Relaxed surfaces of Ti2O3 (Immm)

Miller indices refer to the conventional cell with roughly a = 3.1 Å, b = 3.8 Å, c = 9.6 Å. A slab's termination, or an adsorbate's site, needn't be the most stable one. Unless it was free, the lattice is the bulk crystal's, which may come from another functional.

A (103) slab (96 O and 64 Ti atoms, net moment 6 μB), relaxed in r2SCAN+U:
160
Lattice="7.6704 0 0 0 26.5741 0 0 0 21.7259" pbc="T T F"
O 3.831 6.001 7.241
O 5.743 12.668 7.24
O 3.914 19.322 7.233
O 7.597 19.319 7.236
O 0.004 5.842 7.262
O 1.931 12.537 7.267
O 5.75 25.779 7.275
O 1.912 25.902 7.269
Ti 5.737 1.381 7.534
Ti 0.004 8.136 7.533
Ti 3.832 8.134 7.532
Ti 1.919 1.473 7.557
O 1.935 3.407 7.585
O 3.856 10.069 7.572
O 0.014 10.161 7.606
Ti 3.796 12.168 7.647
Ti 7.633 12.179 7.648
Ti 1.912 14.762 7.557
Ti 5.746 14.814 7.562
O 5.746 16.728 7.596
O 1.927 16.849 7.635
Ti 1.923 18.789 7.645
Ti 0.004 21.407 7.605
Ti 3.84 21.402 7.62
O 0.032 23.364 7.628
O 3.808 23.358 7.631
O 3.874 1.008 7.697
O 7.617 1.026 7.695
O 5.728 3.484 7.687
Ti 1.891 5.498 7.652
Ti 5.76 5.545 7.655
O 1.869 7.674 7.692
O 5.807 7.694 7.673
O 3.782 14.347 7.712
O 0.044 14.366 7.706
Ti 5.757 18.862 7.676
Ti 3.834 25.411 7.679
Ti 7.668 25.411 7.699
O 1.92 20.862 7.761
O 5.755 20.999 7.826
O 1.913 1.318 9.57
O 5.744 1.345 9.583
Ti 1.917 3.516 9.63
Ti 5.736 3.48 9.58
O 3.837 7.995 9.552
O 7.666 7.982 9.584
Ti 3.836 10.167 9.611
Ti 7.667 10.167 9.603
O 1.916 14.647 9.606
O 5.752 14.644 9.582
Ti 1.916 16.818 9.649
Ti 5.76 16.829 9.632
O 1.89 5.594 9.711
O 5.736 5.598 9.711
O 3.84 12.239 9.708
O 7.637 12.251 9.713
O 0.009 21.303 9.65
O 3.836 21.299 9.664
Ti 3.84 23.45 9.66
Ti 0.011 23.47 9.659
O 0.001 25.535 9.717
O 3.855 25.52 9.731
O 1.907 18.872 9.754
O 5.744 18.883 9.756
Ti 3.822 1.012 9.91
Ti 7.661 1.032 9.856
Ti 5.765 7.633 9.865
Ti 1.921 7.652 9.871
O 1.923 9.791 9.921
O 5.749 9.788 9.933
Ti 0.003 14.309 9.894
Ti 3.837 14.311 9.885
Ti 1.926 20.931 9.899
Ti 5.765 20.957 9.911
O 0.044 3.128 9.972
O 3.773 3.128 9.983
O 0.001 16.447 9.951
O 3.837 16.441 9.959
O 1.924 23.092 9.961
O 5.763 23.099 9.98
O 5.755 3.473 11.714
O 3.833 10.133 11.745
O 1.903 3.478 11.798
Ti 1.915 5.614 11.828
Ti 5.741 5.623 11.805
O 7.661 10.132 11.75
Ti 3.821 12.272 11.819
Ti 7.669 12.27 11.818
O 1.921 16.762 11.779
O 5.746 16.784 11.763
Ti 1.907 18.917 11.828
O 3.845 23.399 11.786
O 0.001 23.497 11.797
Ti 5.756 18.929 11.855
Ti 0.012 25.594 11.877
Ti 3.834 25.552 11.856
O 3.847 1.043 12.001
O 7.651 1.012 11.969
O 1.916 7.673 11.968
O 5.759 7.692 11.968
O 0 14.324 11.988
O 3.858 14.335 11.991
O 1.92 20.966 12.027
O 5.755 20.991 12.048
Ti 3.821 3.113 12.099
Ti 7.659 3.097 12.071
O 3.833 5.294 12.103
O 7.663 5.272 12.117
Ti 1.915 9.753 12.077
Ti 5.755 9.762 12.07
O 1.916 11.933 12.097
O 5.747 11.934 12.123
Ti 3.842 16.411 12.097
Ti 7.67 16.407 12.114
O 7.669 18.577 12.136
Ti 1.932 23.049 12.121
Ti 5.757 23.066 12.128
O 1.963 25.205 12.142
O 3.83 18.579 12.155
O 5.716 25.209 12.205
O 1.974 5.592 14.004
O 5.707 5.606 13.972
Ti 1.978 7.783 14.033
Ti 5.767 7.778 14.032
O 0.049 12.245 13.995
O 3.78 12.238 13.991
O 1.867 18.867 14.03
O 5.798 18.896 14.024
O 0.034 25.534 13.993
Ti 7.635 1.144 14.068
Ti 3.763 1.151 14.068
O 3.927 3.144 14.099
O 7.64 3.235 14.106
Ti 7.666 5.176 14.137
O 1.841 9.776 14.067
O 5.763 9.869 14.104
Ti 5.754 11.811 14.147
Ti 0.05 14.423 14.056
Ti 3.85 14.423 14.054
O 7.586 16.424 14.096
O 3.855 16.506 14.13
Ti 1.925 21.051 14.084
Ti 5.785 21.067 14.096
O 1.895 23.07 14.109
O 3.768 25.559 14.075
Ti 3.839 5.166 14.159
Ti 1.917 11.816 14.156
Ti 0.001 18.474 14.192
Ti 3.839 18.45 14.174
O 5.729 23.158 14.162
Ti 1.919 25.098 14.181
Ti 5.73 25.102 14.212
O 1.88 0.811 14.439
O 7.648 7.277 14.433
O 3.853 7.429 14.421
O 1.935 14.066 14.437
O 5.779 0.66 14.481
O 5.731 13.914 14.457
O 3.835 20.554 14.497
O 7.656 20.709 14.483

A (103) slab with CO added as an adsorbate (1 C, 97 O and 64 Ti atoms), relaxed in r2SCAN+U with the first 40 atoms held:
162
Lattice="7.6704 0 0 0 26.5741 0 0 0 21.7259" pbc="T T F"
O 3.814 5.854 6.031
O 0.021 6.004 6.015
O 1.893 12.488 6.037
O 5.775 12.652 6.013
O 7.659 19.133 6.033
O 3.848 19.292 6.003
O 5.731 25.784 6.029
O 1.937 25.939 6.014
Ti 1.909 1.467 6.32
Ti 5.745 1.476 6.301
Ti 3.825 8.116 6.306
Ti 7.662 8.111 6.316
Ti 5.745 14.747 6.319
Ti 1.908 14.763 6.301
O 5.731 16.693 6.349
Ti 3.832 21.407 6.311
Ti 7.666 21.397 6.3
O 3.823 23.344 6.347
O 1.903 3.409 6.351
O 5.824 3.503 6.377
Ti 1.899 5.501 6.417
Ti 5.693 5.507 6.418
O 3.921 10.146 6.382
O 7.648 10.051 6.353
Ti 3.764 12.142 6.42
Ti 7.645 12.143 6.42
O 1.967 16.785 6.381
Ti 1.898 18.805 6.416
Ti 5.758 18.783 6.41
O 0.072 23.433 6.383
Ti 3.815 25.433 6.414
Ti 7.605 25.436 6.418
O 3.883 1.045 6.466
O 7.616 1.038 6.466
O 1.967 7.685 6.468
O 5.697 7.676 6.472
O 0.048 14.33 6.471
O 3.778 14.32 6.468
O 1.867 20.974 6.468
O 5.806 20.965 6.462
O 1.922 1.353 8.343
O 0.002 7.984 8.342
O 5.754 14.635 8.342
O 3.838 21.275 8.333
O 5.75 1.345 8.355
Ti 1.911 3.523 8.383
Ti 5.752 3.528 8.372
O 3.832 7.988 8.364
Ti 3.828 10.175 8.373
Ti 7.661 10.165 8.385
O 1.915 14.623 8.359
Ti 1.912 16.81 8.372
Ti 5.753 16.803 8.383
O 7.665 21.284 8.36
Ti 3.82 23.45 8.385
Ti 7.66 23.461 8.373
O 1.908 5.592 8.479
O 5.758 5.602 8.485
O 3.85 12.241 8.471
O 7.657 12.227 8.467
O 1.958 18.891 8.483
O 5.742 18.877 8.471
O 3.824 25.523 8.474
O 7.66 25.537 8.486
Ti 3.843 1.015 8.642
Ti 7.666 1.02 8.639
Ti 1.923 7.658 8.645
Ti 5.744 7.66 8.64
Ti 0.002 14.294 8.647
Ti 3.825 14.298 8.638
Ti 1.902 20.943 8.642
Ti 5.753 20.942 8.64
O 0.007 3.155 8.704
O 3.833 3.155 8.71
O 1.913 9.791 8.712
O 5.757 9.787 8.713
O 3.839 16.434 8.716
O 7.668 16.44 8.701
O 1.916 23.08 8.704
O 5.744 23.081 8.706
O 1.92 3.501 10.522
O 5.745 3.502 10.525
O 3.829 10.127 10.528
O 7.668 10.123 10.526
O 1.919 16.775 10.531
O 5.751 16.783 10.52
O 3.836 23.436 10.514
O 7.66 23.424 10.532
Ti 1.908 5.636 10.585
Ti 5.754 5.639 10.584
Ti 0.008 12.267 10.601
Ti 3.814 12.277 10.591
Ti 1.912 18.913 10.59
Ti 5.759 18.913 10.586
Ti 0.001 25.563 10.586
Ti 3.823 25.564 10.586
O 0.014 1.047 10.746
O 1.932 20.974 10.745
O 5.731 20.986 10.748
O 3.852 1.062 10.753
Ti 3.838 3.129 10.845
O 1.927 7.702 10.756
O 5.76 7.698 10.755
Ti 1.916 9.782 10.848
Ti 5.745 9.772 10.842
O 3.861 14.344 10.757
O 7.659 14.331 10.751
Ti 3.829 16.407 10.847
Ti 5.742 23.053 10.843
Ti 7.667 3.124 10.856
O 0.002 5.316 10.875
O 3.832 5.304 10.891
O 1.916 11.913 10.881
O 5.751 11.927 10.879
Ti 0 16.402 10.861
O -0.001 18.597 10.87
O 3.837 18.579 10.892
Ti 1.904 23.047 10.855
O 1.918 25.235 10.868
O 5.752 25.231 10.893
O 0.022 12.249 12.684
O 3.806 12.272 12.675
O 3.787 25.553 12.749
Ti 0.032 1.133 12.814
Ti 3.834 1.142 12.813
O 7.613 3.158 12.846
O 1.867 5.623 12.768
O 5.802 5.634 12.766
Ti 1.911 7.797 12.803
Ti 5.778 7.803 12.811
Ti 3.804 14.398 12.817
Ti 7.643 14.381 12.818
O 1.861 18.879 12.766
O 5.803 18.885 12.756
Ti 1.86 21.06 12.809
Ti 5.737 21.063 12.811
O 2.006 23.071 12.845
O 0.056 25.525 12.775
O 3.851 3.247 12.88
Ti 0.001 5.18 12.926
Ti 3.841 5.179 12.911
O 1.948 9.852 12.874
O 5.727 9.863 12.878
Ti 5.743 11.802 12.918
O 0.004 16.415 12.857
O 3.848 16.51 12.883
Ti 7.665 18.431 12.928
Ti 3.833 18.451 12.913
O 5.729 23.164 12.878
Ti 1.917 25.094 12.924
Ti 5.748 25.099 12.917
Ti 1.916 11.785 13.025
O 5.741 0.647 13.217
O 1.93 0.803 13.194
O 3.829 7.313 13.207
O 0.007 7.477 13.186
O 5.742 13.928 13.238
O 1.927 13.981 13.22
O 3.856 20.558 13.216
O 7.653 20.728 13.187
C 1.929 11.54 15.157
O 1.945 11.337 16.281

A (103) slab with CO added as an adsorbate (1 C, 97 O and 64 Ti atoms), relaxed in r2SCAN+U with the first 40 atoms held:
162
Lattice="7.6704 0 0 0 26.5741 0 0 0 21.7259" pbc="T T F"
O 3.814 5.854 6.031
O 0.021 6.004 6.015
O 1.893 12.488 6.037
O 5.775 12.652 6.013
O 7.659 19.133 6.033
O 3.848 19.292 6.003
O 5.731 25.784 6.029
O 1.937 25.939 6.014
Ti 1.909 1.467 6.32
Ti 5.745 1.476 6.301
Ti 3.825 8.116 6.306
Ti 7.662 8.111 6.316
Ti 5.745 14.747 6.319
Ti 1.908 14.763 6.301
O 5.731 16.693 6.349
Ti 3.832 21.407 6.311
Ti 7.666 21.397 6.3
O 3.823 23.344 6.347
O 1.903 3.409 6.351
O 5.824 3.503 6.377
Ti 1.899 5.501 6.417
Ti 5.693 5.507 6.418
O 3.921 10.146 6.382
O 7.648 10.051 6.353
Ti 3.764 12.142 6.42
Ti 7.645 12.143 6.42
O 1.967 16.785 6.381
Ti 1.898 18.805 6.416
Ti 5.758 18.783 6.41
O 0.072 23.433 6.383
Ti 3.815 25.433 6.414
Ti 7.605 25.436 6.418
O 3.883 1.045 6.466
O 7.616 1.038 6.466
O 1.967 7.685 6.468
O 5.697 7.676 6.472
O 0.048 14.33 6.471
O 3.778 14.32 6.468
O 1.867 20.974 6.468
O 5.806 20.965 6.462
O 1.921 1.352 8.342
O 0 7.988 8.341
O 5.758 14.637 8.341
O 3.839 21.273 8.333
O 5.749 1.343 8.355
Ti 1.911 3.522 8.385
Ti 5.751 3.526 8.372
O 3.832 7.991 8.363
Ti 3.821 10.172 8.377
Ti 7.661 10.164 8.388
O 1.916 14.627 8.358
Ti 1.917 16.814 8.371
Ti 5.759 16.806 8.382
O 7.666 21.283 8.36
Ti 3.821 23.449 8.384
Ti 7.659 23.461 8.371
O 1.92 5.59 8.48
O 5.763 5.602 8.483
O 3.845 12.247 8.484
O 7.643 12.233 8.483
O 1.958 18.893 8.484
O 5.743 18.878 8.469
O 3.821 25.519 8.472
O 7.657 25.535 8.483
Ti 3.843 1.013 8.642
Ti 7.667 1.018 8.639
Ti 1.918 7.655 8.649
Ti 5.74 7.661 8.641
Ti 0.01 14.299 8.649
Ti 3.833 14.305 8.636
Ti 1.903 20.945 8.643
Ti 5.754 20.943 8.64
O 0.007 3.153 8.703
O 3.833 3.153 8.708
O 1.908 9.796 8.699
O 5.754 9.789 8.715
O 0.003 16.444 8.7
O 3.843 16.436 8.712
O 1.916 23.079 8.705
O 5.744 23.081 8.709
O 1.918 3.489 10.522
O 5.745 3.494 10.522
O 3.834 10.144 10.525
O 7.663 10.135 10.525
O 1.923 16.777 10.532
O 5.752 16.79 10.512
O 3.837 23.43 10.515
O 7.66 23.419 10.533
Ti 1.905 5.624 10.592
Ti 5.751 5.632 10.585
Ti 0.002 12.271 10.593
Ti 3.821 12.281 10.584
Ti 1.915 18.919 10.588
Ti 5.762 18.919 10.583
Ti 3.837 25.558 10.589
Ti 7.656 25.558 10.586
O 0.013 1.04 10.743
O 1.922 7.682 10.749
O 1.932 20.976 10.747
O 5.734 20.993 10.747
O 3.846 1.055 10.75
Ti 3.839 3.122 10.845
O 5.753 7.7 10.755
Ti 5.739 9.77 10.846
O 3.874 14.344 10.753
O 7.662 14.33 10.751
Ti 3.839 16.413 10.843
Ti 7.666 3.118 10.855
O 3.831 5.293 10.888
O 7.667 5.304 10.875
Ti 1.91 9.758 10.86
O 1.916 11.94 10.87
O 5.754 11.946 10.896
Ti 0.008 16.407 10.858
O 0.002 18.596 10.869
O 3.838 18.585 10.886
Ti 1.904 23.052 10.852
Ti 5.742 23.068 10.85
O 1.917 25.23 10.87
O 5.752 25.216 10.919
O 5.803 18.905 12.742
O 0.039 25.511 12.746
O 3.804 25.53 12.724
Ti 0.031 1.128 12.808
Ti 3.837 1.13 12.809
O 7.606 3.137 12.846
O 1.859 5.587 12.772
O 5.794 5.61 12.756
Ti 1.866 7.774 12.817
Ti 5.738 7.783 12.815
O 1.986 9.786 12.848
O 0.056 12.238 12.775
O 3.785 12.264 12.754
Ti 0.032 14.415 12.817
Ti 3.839 14.434 12.814
O 7.598 16.435 12.848
O 1.86 18.893 12.774
Ti 1.854 21.08 12.809
Ti 5.735 21.072 12.799
O 2.018 23.076 12.847
O 3.843 3.226 12.877
Ti 3.834 5.168 12.911
Ti 7.663 5.169 12.929
O 5.731 9.876 12.881
Ti 1.92 11.817 12.931
Ti 5.746 11.814 12.918
O 3.857 16.528 12.876
Ti 0.001 18.452 12.927
Ti 3.838 18.471 12.907
O 5.729 23.141 12.882
Ti 1.909 25.099 12.92
Ti 5.743 25.085 13.026
O 5.737 0.645 13.206
O 1.924 0.762 13.193
O 3.848 7.276 13.216
O 7.653 7.436 13.199
O 5.738 13.928 13.225
O 1.93 14.09 13.194
O 3.865 20.569 13.21
O 7.651 20.737 13.187
C 5.743 24.815 15.165
O 5.756 24.59 16.283

A (103) slab with CO added as an adsorbate (1 C, 97 O and 64 Ti atoms), relaxed in r2SCAN+U with the first 40 atoms held:
162
Lattice="7.6704 0 0 0 26.5741 0 0 0 21.7259" pbc="T T F"
O 3.814 5.854 6.031
O 0.021 6.004 6.015
O 1.893 12.488 6.037
O 5.775 12.652 6.013
O 7.659 19.133 6.033
O 3.848 19.292 6.003
O 5.731 25.784 6.029
O 1.937 25.939 6.014
Ti 1.909 1.467 6.32
Ti 5.745 1.476 6.301
Ti 3.825 8.116 6.306
Ti 7.662 8.111 6.316
Ti 5.745 14.747 6.319
Ti 1.908 14.763 6.301
O 5.731 16.693 6.349
Ti 3.832 21.407 6.311
Ti 7.666 21.397 6.3
O 3.823 23.344 6.347
O 1.903 3.409 6.351
O 5.824 3.503 6.377
Ti 1.899 5.501 6.417
Ti 5.693 5.507 6.418
O 3.921 10.146 6.382
O 7.648 10.051 6.353
Ti 3.764 12.142 6.42
Ti 7.645 12.143 6.42
O 1.967 16.785 6.381
Ti 1.898 18.805 6.416
Ti 5.758 18.783 6.41
O 0.072 23.433 6.383
Ti 3.815 25.433 6.414
Ti 7.605 25.436 6.418
O 3.883 1.045 6.466
O 7.616 1.038 6.466
O 1.967 7.685 6.468
O 5.697 7.676 6.472
O 0.048 14.33 6.471
O 3.778 14.32 6.468
O 1.867 20.974 6.468
O 5.806 20.965 6.462
O 1.922 1.352 8.343
O 0.001 7.99 8.341
O 5.756 14.636 8.342
O 3.839 21.273 8.333
O 5.749 1.344 8.355
Ti 1.911 3.522 8.384
Ti 5.751 3.527 8.372
O 3.832 7.994 8.364
Ti 3.822 10.174 8.376
Ti 7.663 10.166 8.387
O 1.915 14.625 8.359
Ti 1.917 16.818 8.37
Ti 5.751 16.809 8.38
O 7.665 21.281 8.36
Ti 3.82 23.447 8.386
Ti 7.658 23.459 8.373
O 1.914 5.592 8.48
O 5.761 5.605 8.484
O 3.848 12.247 8.484
O 7.65 12.235 8.482
O 1.962 18.888 8.472
O 5.741 18.872 8.457
O 3.823 25.52 8.475
O 7.658 25.536 8.487
Ti 3.843 1.013 8.643
Ti 7.667 1.017 8.639
Ti 1.921 7.657 8.649
Ti 5.742 7.662 8.641
Ti 0.006 14.304 8.644
Ti 3.829 14.306 8.636
Ti 1.901 20.939 8.644
Ti 5.753 20.939 8.638
O 0.007 3.154 8.704
O 3.833 3.154 8.708
O 1.91 9.799 8.699
O 5.755 9.792 8.716
O 0 16.441 8.71
O 3.84 16.435 8.711
O 1.915 23.078 8.705
O 5.744 23.079 8.706
O 1.919 3.493 10.521
O 5.744 3.5 10.522
O 7.664 10.148 10.525
O 3.835 10.151 10.527
O 1.916 16.764 10.532
O 5.755 16.775 10.514
O 3.836 23.43 10.517
O 7.66 23.419 10.53
Ti 1.905 5.628 10.592
Ti 5.752 5.636 10.585
Ti 0.002 12.282 10.587
Ti 3.821 12.288 10.582
Ti 1.904 18.918 10.598
Ti 5.765 18.919 10.592
Ti 0.001 25.558 10.588
Ti 3.824 25.558 10.588
O 0.015 1.04 10.746
O 1.927 20.976 10.745
O 5.738 20.989 10.746
O 3.854 1.055 10.753
Ti 3.839 3.123 10.845
O 1.925 7.689 10.751
O 5.756 7.708 10.756
Ti 5.741 9.777 10.844
O 3.873 14.343 10.752
O 7.658 14.349 10.755
Ti 0.001 16.429 10.845
Ti 3.832 16.418 10.841
Ti 5.742 23.05 10.846
Ti 7.667 3.117 10.856
O 3.832 5.298 10.889
O 7.668 5.308 10.875
Ti 1.911 9.766 10.861
O 1.914 11.95 10.87
O 5.755 11.957 10.896
O 3.836 18.571 10.874
O 7.668 18.565 10.889
Ti 1.903 23.044 10.854
O 1.919 25.227 10.87
O 5.752 25.226 10.895
O 1.879 18.903 12.69
O 5.777 18.909 12.674
Ti 0.04 1.121 12.814
Ti 3.841 1.131 12.815
O 7.599 3.142 12.845
O 1.86 5.592 12.773
O 5.798 5.622 12.757
Ti 1.886 7.778 12.819
Ti 5.757 7.789 12.815
O 1.966 9.807 12.847
O 0.052 12.275 12.767
O 3.784 12.281 12.762
Ti 0.012 14.442 12.804
Ti 3.825 14.453 12.81
Ti 1.853 21.041 12.81
Ti 5.718 21.037 12.809
O 1.995 23.049 12.848
O 0.06 25.515 12.776
O 3.788 25.537 12.754
O 3.851 3.234 12.878
Ti 3.837 5.171 12.911
Ti 7.666 5.164 12.928
O 5.733 9.891 12.882
Ti 1.917 11.833 12.929
Ti 5.745 11.822 12.916
O 3.86 16.516 12.872
O 7.637 16.491 12.878
Ti 3.832 18.463 12.912
O 5.747 23.151 12.881
Ti 1.921 25.081 12.925
Ti 5.751 25.086 12.92
Ti 7.659 18.419 13.027
O 5.74 0.633 13.218
O 1.932 0.789 13.195
O 3.844 7.287 13.217
O 7.657 7.453 13.197
O 5.756 13.959 13.215
O 1.913 14.122 13.179
O 3.857 20.569 13.225
O 7.65 20.618 13.224
C 7.65 18.228 15.166
O 7.642 18.08 16.299

A (103) slab with CO added as an adsorbate (1 C, 97 O and 64 Ti atoms), relaxed in r2SCAN+U with the first 40 atoms held:
162
Lattice="7.6704 0 0 0 26.5741 0 0 0 21.7259" pbc="T T F"
O 3.814 5.854 6.031
O 0.021 6.004 6.015
O 1.893 12.488 6.037
O 5.775 12.652 6.013
O 7.659 19.133 6.033
O 3.848 19.292 6.003
O 5.731 25.784 6.029
O 1.937 25.939 6.014
Ti 1.909 1.467 6.32
Ti 5.745 1.476 6.301
Ti 3.825 8.116 6.306
Ti 7.662 8.111 6.316
Ti 5.745 14.747 6.319
Ti 1.908 14.763 6.301
O 5.731 16.693 6.349
Ti 3.832 21.407 6.311
Ti 7.666 21.397 6.3
O 3.823 23.344 6.347
O 1.903 3.409 6.351
O 5.824 3.503 6.377
Ti 1.899 5.501 6.417
Ti 5.693 5.507 6.418
O 3.921 10.146 6.382
O 7.648 10.051 6.353
Ti 3.764 12.142 6.42
Ti 7.645 12.143 6.42
O 1.967 16.785 6.381
Ti 1.898 18.805 6.416
Ti 5.758 18.783 6.41
O 0.072 23.433 6.383
Ti 3.815 25.433 6.414
Ti 7.605 25.436 6.418
O 3.883 1.045 6.466
O 7.616 1.038 6.466
O 1.967 7.685 6.468
O 5.697 7.676 6.472
O 0.048 14.33 6.471
O 3.778 14.32 6.468
O 1.867 20.974 6.468
O 5.806 20.965 6.462
O 1.922 1.349 8.343
O 0 7.989 8.341
O 5.755 14.639 8.341
O 3.837 21.273 8.335
O 5.749 1.34 8.355
Ti 1.913 3.519 8.385
Ti 5.753 3.523 8.373
O 3.832 7.992 8.364
Ti 3.821 10.173 8.377
Ti 7.662 10.164 8.388
O 1.915 14.628 8.359
Ti 1.912 16.814 8.37
Ti 5.755 16.808 8.382
O 7.668 21.276 8.36
Ti 3.828 23.454 8.382
Ti 7.661 23.464 8.371
O 1.918 5.59 8.481
O 5.762 5.602 8.485
O 3.847 12.248 8.484
O 7.646 12.234 8.483
O 1.936 18.891 8.483
O 5.735 18.878 8.471
O 3.821 25.516 8.46
O 7.657 25.531 8.472
Ti 3.844 1.009 8.642
Ti 7.669 1.011 8.641
Ti 1.919 7.654 8.649
Ti 5.74 7.659 8.642
Ti 0.006 14.301 8.648
Ti 3.83 14.306 8.638
Ti 5.758 20.944 8.639
Ti 1.908 20.951 8.638
O 0.008 3.151 8.705
O 3.834 3.151 8.709
O 1.909 9.797 8.699
O 5.754 9.79 8.716
O 3.839 16.439 8.714
O 7.669 16.444 8.701
O 1.92 23.078 8.714
O 5.747 23.078 8.705
O 1.918 3.489 10.522
O 5.744 3.494 10.526
O 3.834 10.148 10.525
O 7.663 10.139 10.526
O 1.919 16.786 10.532
O 5.748 16.795 10.515
O 3.831 23.419 10.516
O 7.666 23.409 10.532
Ti 1.906 5.623 10.593
Ti 5.752 5.629 10.586
Ti 0.003 12.274 10.593
Ti 3.822 12.283 10.584
Ti 1.911 18.927 10.581
Ti 5.758 18.924 10.584
Ti 0.006 25.56 10.596
Ti 3.816 25.561 10.594
O 0.015 1.044 10.745
O 5.736 20.987 10.749
O 3.841 1.057 10.752
Ti 3.839 3.12 10.848
O 1.922 7.683 10.75
O 5.753 7.701 10.756
Ti 5.739 9.77 10.845
O 3.87 14.35 10.754
O 7.659 14.336 10.751
Ti 3.833 16.418 10.843
O 1.938 20.992 10.753
Ti 1.911 23.07 10.842
Ti 5.749 23.06 10.842
Ti 7.669 3.114 10.857
O 3.832 5.293 10.891
O 7.668 5.303 10.876
Ti 1.91 9.759 10.861
O 1.916 11.945 10.87
O 5.753 11.949 10.897
Ti 0.002 16.412 10.859
O 0.001 18.606 10.871
O 3.833 18.594 10.89
O 1.917 25.205 10.888
O 5.751 25.215 10.875
O 0.033 25.542 12.686
O 3.809 25.559 12.671
Ti 0.052 1.102 12.816
Ti 3.859 1.11 12.815
O 1.857 5.582 12.773
O 5.798 5.605 12.759
Ti 1.875 7.766 12.819
Ti 5.749 7.775 12.816
O 1.982 9.788 12.847
O 0.055 12.242 12.774
O 3.785 12.268 12.755
Ti 0.018 14.419 12.819
Ti 3.828 14.434 12.815
O 7.615 16.45 12.848
O 1.865 18.914 12.767
O 5.803 18.923 12.755
Ti 1.904 21.084 12.802
Ti 5.77 21.093 12.807
O 7.605 3.122 12.852
O 3.83 3.222 12.883
Ti 7.664 5.146 12.929
Ti 3.834 5.16 12.914
O 5.731 9.877 12.881
Ti 1.919 11.814 12.93
Ti 5.746 11.81 12.919
O 3.856 16.537 12.879
Ti 0.003 18.466 12.926
Ti 3.842 18.47 12.909
O 1.947 23.136 12.876
O 5.719 23.159 12.872
Ti 5.754 25.103 12.918
Ti 1.927 25.063 13.022
O 5.732 0.643 13.228
O 1.932 0.689 13.23
O 3.846 7.273 13.22
O 7.655 7.439 13.198
O 5.74 13.933 13.226
O 1.929 14.1 13.192
O 3.832 20.599 13.21
O 0.005 20.768 13.178
C 1.925 24.9 15.166
O 1.917 24.784 16.302
